Relaxed structures: F-43m CdS(110) on Cmc21 BaMgF4(010)

1 cell of CdS(110) on 1 of BaMgF4(010), with [1-10] along [100]; the film is strained by −0.9% and −1.7% in the plane and +1.5% along its normal. The learned potential PET-MAD placed the film on the substrate, for up to three pairs of terminations. DFT then relaxed up to 6 Å on each side of the interface, with the rest of the substrate held and the rest of the film rigid, and the same atoms of each slab alone.

The interface (6 Ba, 11 Cd, 24 F, 6 Mg and 11 S atoms), relaxed in r2SCAN+rVV10:
58
Lattice="4.1085 0 0 0 5.7646 0 0 0 57.6" pbc="T T F"
F 2.054 4.315 7.296
F 2.054 1.431 7.671
Ba 4.106 2.891 8.16
Mg 2.055 5.606 8.737
F 0 5.572 8.908
F 2.054 3.886 9.818
F 2.054 0.961 10.369
F 0.001 2.664 11.198
Mg 2.055 2.69 11.341
Ba 0 5.752 12.169
F 2.054 4.199 12.527
F 2.054 1.515 12.895
F 0 4.397 14.417
F 0 1.317 14.786
Ba 2.054 2.869 15.144
Mg 0 5.569 15.97
F 2.054 5.54 16.094
F 0 3.819 16.9
F 0 0.937 17.535
F 2.054 2.657 18.341
Mg 0 2.687 18.465
Ba 2.054 5.752 19.291
F 0 4.199 19.65
F 0 1.515 20.018
F 2.054 4.397 21.54
F 2.054 1.317 21.908
Ba 0 2.873 22.265
Mg 2.054 5.57 23.111
F 0 5.55 23.251
F 2.054 3.77 23.977
F 2.054 0.951 24.703
F 4.108 2.659 25.495
Mg 2.054 2.724 25.625
Ba 4.108 0.041 26.385
F 2.054 4.359 26.579
F 2.054 1.621 27.28
S 4.107 4.178 29.104
Cd 2.053 2.832 29.325
S 2.052 1.196 31.227
Cd 4.106 5.483 31.244
Cd 2.051 2.604 33.336
S 4.106 4.076 33.341
S 2.051 1.198 35.432
Cd 4.106 5.489 35.434
Cd 2.052 2.607 37.538
S 4.106 4.08 37.536
S 2.051 1.198 39.64
Cd 4.106 5.489 39.641
Cd 2.052 2.607 41.745
S 4.106 4.08 41.744
S 2.051 1.198 43.848
Cd 4.106 5.489 43.849
Cd 2.053 2.653 45.895
S 4.107 4.124 45.983
S 2.053 1.208 47.98
Cd 4.108 5.507 48.158
Cd 2.054 3.042 49.644
S 0 4.209 50.3

The strained slab of F-43m CdS(110) alone (11 Cd and 11 S atoms), relaxed in r2SCAN+rVV10:
22
Lattice="4.1085 0 0 0 5.7646 0 0 0 34.56" pbc="T T F"
S 0.002 4.241 6.621
Cd 2.056 3.075 7.279
Cd 0 5.542 8.762
S 2.054 1.24 8.941
S 4.108 4.155 10.936
Cd 2.053 2.685 11.027
S 2.05 1.226 13.071
Cd 4.104 5.518 13.072
Cd 2.05 2.636 15.176
S 4.104 4.109 15.175
S 2.05 1.226 17.279
Cd 4.104 5.518 17.28
Cd 2.05 2.636 19.384
S 4.104 4.109 19.382
S 2.05 1.226 21.486
Cd 4.104 5.518 21.488
Cd 2.051 2.681 23.533
S 4.105 4.152 23.621
S 2.051 1.237 25.618
Cd 4.106 5.535 25.797
Cd 2.052 3.071 27.282
S 4.107 4.237 27.939
